Relaxed crystal structures

Fe2Ni3 (C2/m), relaxed in r2SCAN:
{"group": "C2/m", "cell": {"a": 7.859, "b": 3.513, "c": 5.565, "beta": 133.83}, "sites": [["Fe", "4i", 0.4081, 0, 0.2034], ["Ni", "2a", 0, 0, 0], ["Ni", "4i", 0.1996, 0, 0.6023]]}

Fe5Ni (Cmmm), relaxed in r2SCAN:
{"group": "Cmmm", "cell": {"a": 2.873, "b": 12.098, "c": 4.013}, "sites": [["Fe", "2a", 0, 0, 0], ["Fe", "4i", 0, 0.3334, 0], ["Fe", "4j", 0, 0.1662, 0.5], ["Ni", "2c", 0.5, 0, 0.5]]}

VFe (Pm-3m), relaxed in r2SCAN:
{"group": "Pm-3m", "cell": {"a": 2.935}, "sites": [["V", "1a", 0, 0, 0], ["Fe", "1b", 0.5, 0.5, 0.5]]}

MnIr5 (P2/m), relaxed in r2SCAN:
{"group": "P2/m", "cell": {"a": 4.681, "b": 2.719, "c": 6.628, "beta": 90.3}, "sites": [["Mn", "1a", 0, 0, 0], ["Ir", "1e", 0.5, 0.5, 0], ["Ir", "2m", 0.3358, 0, 0.6697], ["Ir", "2n", 0.1651, 0.5, 0.3309]]}

MnIr5 (Cmmm), relaxed in r2SCAN:
{"group": "Cmmm", "cell": {"a": 3.827, "b": 11.499, "c": 3.825}, "sites": [["Mn", "2a", 0, 0, 0], ["Ir", "4i", 0, 0.3333, 0], ["Ir", "2c", 0.5, 0, 0.5], ["Ir", "4j", 0, 0.1667, 0.5]]}

Fe2Ni3 (P4/mmm), relaxed in r2SCAN:
{"group": "P4/mmm", "cell": {"a": 3.533, "c": 17.67}, "sites": [["Fe", "1a", 0, 0, 0], ["Fe", "1c", 0.5, 0.5, 0], ["Ni", "4i", 0, 0.5, 0.1007], ["Fe", "2g", 0, 0, 0.2011], ["Fe", "2h", 0.5, 0.5, 0.2011], ["Ni", "4i", 0, 0.5, 0.3029], ["Fe", "2g", 0, 0, 0.4005], ["Ni", "2h", 0.5, 0.5, 0.4018], ["Ni", "2e", 0, 0.5, 0.5]]}
